Relaxed structures from a DFT study of one S atom on free-standing monolayer h-BN with a divacancy

They can include metastable forms, forms that only their symmetry keeps from distorting, and reference structures, such as a clean host or a free molecule. Many lattices were held, and may come from another functional. Learned potentials proposed many of the starting structures, and made any amorphous part.

A sheet (35 B, 35 N and 1 S atoms), relaxed in r2SCAN+rVV10:
71
Lattice="14.9898 0 0 -7.4949 12.9816 0 0 0 14" pbc="T T F"
N 1.922 1.899 6.833
B 3.167 2.583 6.811
N 0.639 4.017 6.826
N 3.144 4.007 6.765
N 5.64 3.967 6.817
B 1.885 4.721 6.78
B 4.393 4.701 6.774
B 6.894 4.674 6.848
N 4.371 6.131 6.754
N 6.879 6.114 6.82
N 1.866 6.154 6.777
B 5.621 6.827 6.777
B 0.61 6.869 6.833
B 3.116 6.855 6.763
N 3.099 8.289 6.779
N 5.597 8.255 6.77
B 6.841 8.947 6.818
B 1.851 9.02 6.834
B 4.349 8.989 6.785
N 4.335 10.419 6.831
N 6.811 10.367 6.84
B 4.342 0.387 6.945
B 6.869 0.363 6.946
N 4.387 1.824 6.866
N 6.89 1.802 6.92
B 5.646 2.529 6.865
B 8.152 2.51 6.939
B 0.655 2.588 6.872
N 8.145 3.952 6.912
B -0.62 4.706 6.887
B 9.397 4.667 6.941
N 9.379 6.114 6.925
N -0.638 6.151 6.879
B 8.128 6.828 6.871
B -1.888 6.868 6.927
B 10.615 6.852 6.95
N -1.906 8.316 6.941
N 0.597 8.31 6.854
N 8.109 8.271 6.873
B -0.654 9.032 6.914
B 9.331 9.028 6.95
N -0.66 10.475 6.941
N 1.85 10.459 6.88
B 5.581 11.12 6.878
B 0.604 11.183 6.926
B 3.109 11.166 6.889
B 9.4 0.346 6.966
B 11.952 0.325 7.003
B 1.853 0.516 6.991
N -0.511 1.809 6.982
N 9.404 1.788 6.982
N 11.927 1.769 7.038
B 10.669 2.495 7.005
B 13.189 2.469 7.002
N -1.839 3.942 6.958
N 10.649 3.943 6.983
B 11.895 4.668 6.968
N -3.122 6.126 6.955
N -4.401 8.309 6.965
B -3.159 9.041 6.973
N -5.702 10.498 7.01
N -3.183 10.492 6.995
B 7.974 11.119 6.995
B -4.444 11.22 7.019
B -1.914 11.197 6.971
N 5.673 12.52 6.986
N -1.901 12.639 6.961
N 0.629 12.623 6.952
N 3.162 12.603 6.959
N -4.447 12.671 7.007
S -7.42 12.938 7.246

A sheet (35 B, 35 N and 1 S atoms), relaxed in r2SCAN+rVV10:
71
Lattice="14.9898 0 0 -7.4949 12.9816 0 0 0 14" pbc="T T F"
N -3.08 10.432 6.133
B -4.316 11.145 6.147
B 1.788 0.132 6.245
B 4.365 0.337 6.192
B 6.864 0.358 6.226
N 4.341 1.773 6.225
B 5.591 2.515 6.24
N -3.126 6.13 6.248
N -0.615 6.104 6.247
N 1.88 6.102 6.23
N 4.374 6.128 6.248
B -1.862 6.832 6.22
B 0.636 6.831 6.218
B 3.129 6.848 6.233
B 8.112 6.881 6.24
B 10.617 6.857 6.224
N -4.359 8.296 6.178
N -1.85 8.274 6.171
N 0.648 8.279 6.194
N 3.149 8.302 6.232
N 8.129 8.335 6.226
B -3.097 8.994 6.156
B -0.6 9 6.175
B 1.897 9.014 6.221
B 9.385 9.032 6.192
N -0.596 10.446 6.171
N -5.582 10.473 6.173
B -1.843 11.165 6.157
B 0.646 11.177 6.223
B 8.274 11.366 6.245
N -4.366 12.579 6.173
N -1.87 12.608 6.179
N 1.789 1.641 6.345
N 6.849 1.802 6.252
B 3.057 2.432 6.274
B 8.094 2.534 6.317
N 0.609 3.908 6.338
N 3.091 3.904 6.27
N 5.6 3.961 6.254
N 8.097 3.979 6.302
B 1.857 4.646 6.267
B -0.628 4.66 6.342
B 4.345 4.665 6.255
B 6.849 4.7 6.267
B 9.347 4.704 6.314
N 9.358 6.148 6.25
N 6.864 6.151 6.255
B 5.626 6.885 6.255
N 5.659 8.352 6.272
B 4.4 9.05 6.271
B 6.916 9.118 6.277
N 1.9 10.461 6.252
N 4.414 10.499 6.343
N 6.967 10.611 6.349
B 3.144 11.195 6.348
N 0.623 12.622 6.252
B 9.352 0.373 6.36
N 9.343 1.816 6.407
N -1.897 3.97 6.427
N 10.594 3.981 6.404
B 11.848 4.695 6.356
N 3.107 12.638 6.434
B 0.597 2.453 6.521
B 10.585 2.543 6.523
B 5.669 11.237 6.525
B 11.806 0.381 6.725
B 13.068 2.566 6.72
N 11.821 1.829 6.751
N -0.667 1.885 6.936
N 5.528 12.616 6.942
S 14.164 0.478 7.867
